Relaxed crystal structures

K2SnI6 (I4/m), relaxed in r2SCAN+rVV10:
{"group": "I4/m", "cell": {"a": 7.74, "c": 12.128}, "sites": [["K", "4d", 0, 0.5, 0.25], ["Sn", "2a", 0, 0, 0], ["I", "4e", 0, 0, 0.2394], ["I", "8h", 0.1964, 0.3137, 0]]}

Hg2SnBr6 (P-1), relaxed in r2SCAN+rVV10:
{"group": "P-1", "cell": {"a": 6.498, "b": 6.553, "c": 6.651, "alpha": 100.26, "beta": 100.88, "gamma": 99.95}, "sites": [["Sn", "1a", 0, 0, 0], ["Hg", "2i", 0.4113, 0.6391, 0.596], ["Br", "2i", 0.9446, 0.2204, 0.3604], ["Br", "2i", 0.348, 0.9229, 0.2178], ["Br", "2i", 0.228, 0.3432, 0.9526]]}

Hg2SnBr6 (C2/m), relaxed in r2SCAN+rVV10:
{"group": "C2/m", "cell": {"a": 6.668, "b": 13.41, "c": 6.488, "beta": 97.31}, "sites": [["Sn", "2a", 0, 0, 0], ["Hg", "4h", 0, 0.3511, 0.5], ["Br", "4i", 0.675, 0, 0.2614], ["Br", "8j", 0.1785, 0.1771, 0.2421]]}

Au2SnBr6 (Fddd), relaxed in r2SCAN+rVV10:
{"group": "Fddd", "origin": 1, "cell": {"a": 7.829, "b": 10.127, "c": 28.6}, "sites": [["Sn", "8a", 0, 0, 0], ["Au", "16c", 0.125, 0.125, 0.125], ["Br", "16f", 0, 0.2473, 0], ["Br", "32h", 0.2548, 0.9886, 0.0653]]}

SnP2S6 (Fdd2), relaxed in r2SCAN+rVV10:
{"group": "Fdd2", "cell": {"a": 7.764, "b": 11.262, "c": 21.161}, "sites": [["Sn", "8a", 0, 0, 0], ["P", "16b", 0.1147, 0.0582, 0.1578], ["S", "16b", 0.2463, 0.0083, 0.0785], ["S", "16b", 0.2568, 0.0227, 0.2356], ["S", "16b", 0.0185, 0.2257, 0.1625]]}

SnP2Se6 (Fdd2), relaxed in r2SCAN+rVV10:
{"group": "Fdd2", "cell": {"a": 8.007, "b": 11.582, "c": 22.27}, "sites": [["Sn", "8a", 0, 0, 0], ["P", "16b", 0.1124, 0.0561, 0.1582], ["Se", "16b", 0.2533, 0.0026, 0.0781], ["Se", "16b", 0.2573, 0.0161, 0.2385], ["Se", "16b", 0.0113, 0.2319, 0.1627]]}

SnP2S6 (C2), relaxed in r2SCAN+rVV10:
{"group": "C2", "cell": {"a": 6.941, "b": 10.574, "c": 6.216, "beta": 107.5}, "sites": [["Sn", "2a", 0, 0, 0], ["P", "4c", 0.1678, 0.3181, 0.0625], ["S", "4c", 0.2314, 0.1592, 0.2586], ["S", "4c", 0.2702, 0.4724, 0.2561], ["S", "4c", 0.2572, 0.3253, 0.7807]]}

SnP2S6 (C2), relaxed in r2SCAN+rVV10:
{"group": "C2", "cell": {"a": 6.553, "b": 52.929, "c": 6.922, "beta": 109.54}, "sites": [["Sn", "2a", 0, 0, 0], ["Sn", "2b", 0, 0.0993, 0.5], ["Sn", "2a", 0, 0.1989, 0], ["Sn", "2b", 0, 0.2985, 0.5], ["Sn", "2a", 0, 0.398, 0], ["P", "4c", 0.0587, 0.0629, 0.1706], ["P", "4c", 0.0604, 0.1626, 0.6701], ["P", "4c", 0.0604, 0.2622, 0.1702], ["P", "4c", 0.0597, 0.3617, 0.6697], ["P", "4c", 0.177, 0.4612, 0.0549], ["S", "4c", 0.2473, 0.0313, 0.2448], ["S", "4c", 0.2441, 0.0938, 0.2773], ["S", "4c", 0.7874, 0.0643, 0.2497], ["S", "4c", 0.2506, 0.131, 0.7395], ["S", "4c", 0.246, 0.1934, 0.7787], ["S", "4c", 0.7897, 0.1638, 0.7504], ["S", "4c", 0.2504, 0.2306, 0.2396], ["S", "4c", 0.2463, 0.293, 0.2788], ["S", "4c", 0.7897, 0.2634, 0.2504], ["S", "4c", 0.2495, 0.3301, 0.741], ["S", "4c", 0.2436, 0.3927, 0.7759], ["S", "4c", 0.7882, 0.3632, 0.7491], ["S", "4c", 0.263, 0.4294, 0.2303], ["S", "4c", 0.2713, 0.4926, 0.2305], ["S", "4c", 0.2496, 0.4642, 0.7936]]}

SnP2S6 (Pnn2), relaxed in r2SCAN+rVV10:
{"group": "Pnn2", "cell": {"a": 5.977, "b": 6.404, "c": 10.337}, "sites": [["Sn", "2b", 0, 0.5, 0], ["P", "4c", 0.0014, 0.1749, 0.3301], ["S", "4c", 0.1803, 0.251, 0.1702], ["S", "4c", 0.1627, 0.2483, 0.4982], ["S", "4c", 0.676, 0.2593, 0.3321]]}

SnP2S6 (C2), relaxed in r2SCAN+rVV10:
{"group": "C2", "cell": {"a": 6.014, "b": 10.432, "c": 6.83, "beta": 106.53}, "sites": [["Sn", "2a", 0, 0, 0], ["P", "4c", 0.0548, 0.3328, 0.1694], ["S", "4c", 0.2368, 0.1685, 0.2541], ["S", "4c", 0.2498, 0.4928, 0.2522], ["S", "4c", 0.7562, 0.3366, 0.2512]]}

SnP2S6 (C2), relaxed in r2SCAN+rVV10:
{"group": "I2", "cell": {"a": 6.027, "b": 83.59, "c": 6.858, "beta": 107.06}, "sites": [["Sn", "2a", 0, 0, 0], ["Sn", "2b", 0.5, 0.0611, 0], ["Sn", "2a", 0, 0.1235, 0], ["Sn", "2b", 0.5, 0.1858, 0], ["Sn", "2a", 0, 0.2482, 0], ["Sn", "2b", 0.5, 0.3105, 0], ["Sn", "2a", 0, 0.3729, 0], ["Sn", "2b", 0.5, 0.4351, 0], ["P", "4c", 0.0594, 0.0406, 0.1691], ["P", "4c", 0.5565, 0.1026, 0.1691], ["P", "4c", 0.0562, 0.165, 0.1692], ["P", "4c", 0.5562, 0.2273, 0.1692], ["P", "4c", 0.0562, 0.2897, 0.1692], ["P", "4c", 0.5563, 0.352, 0.1692], ["P", "4c", 0.0571, 0.4144, 0.1693], ["P", "4c", 0.5598, 0.4764, 0.1693], ["S", "4c", 0.2495, 0.0203, 0.25], ["S", "4c", 0.2532, 0.0606, 0.2519], ["S", "4c", 0.7623, 0.0406, 0.2513], ["S", "4c", 0.7395, 0.0821, 0.2534], ["S", "4c", 0.7528, 0.1225, 0.2522], ["S", "4c", 0.2593, 0.1031, 0.2509], ["S", "4c", 0.2386, 0.1444, 0.254], ["S", "4c", 0.2524, 0.1849, 0.2521], ["S", "4c", 0.7587, 0.1654, 0.2505], ["S", "4c", 0.7385, 0.2068, 0.254], ["S", "4c", 0.7524, 0.2472, 0.2521], ["S", "4c", 0.2587, 0.2278, 0.2505], ["S", "4c", 0.2385, 0.2692, 0.254], ["S", "4c", 0.2524, 0.3096, 0.2522], ["S", "4c", 0.7587, 0.2901, 0.2505], ["S", "4c", 0.7386, 0.3315, 0.254], ["S", "4c", 0.7526, 0.372, 0.2523], ["S", "4c", 0.2588, 0.3525, 0.2505], ["S", "4c", 0.24, 0.3939, 0.253], ["S", "4c", 0.2551, 0.4342, 0.2544], ["S", "4c", 0.7598, 0.4147, 0.2505], ["S", "4c", 0.7501, 0.4561, 0.2415], ["S", "4c", 0.7612, 0.4961, 0.2668], ["S", "4c", 0.2668, 0.4784, 0.2564]]}
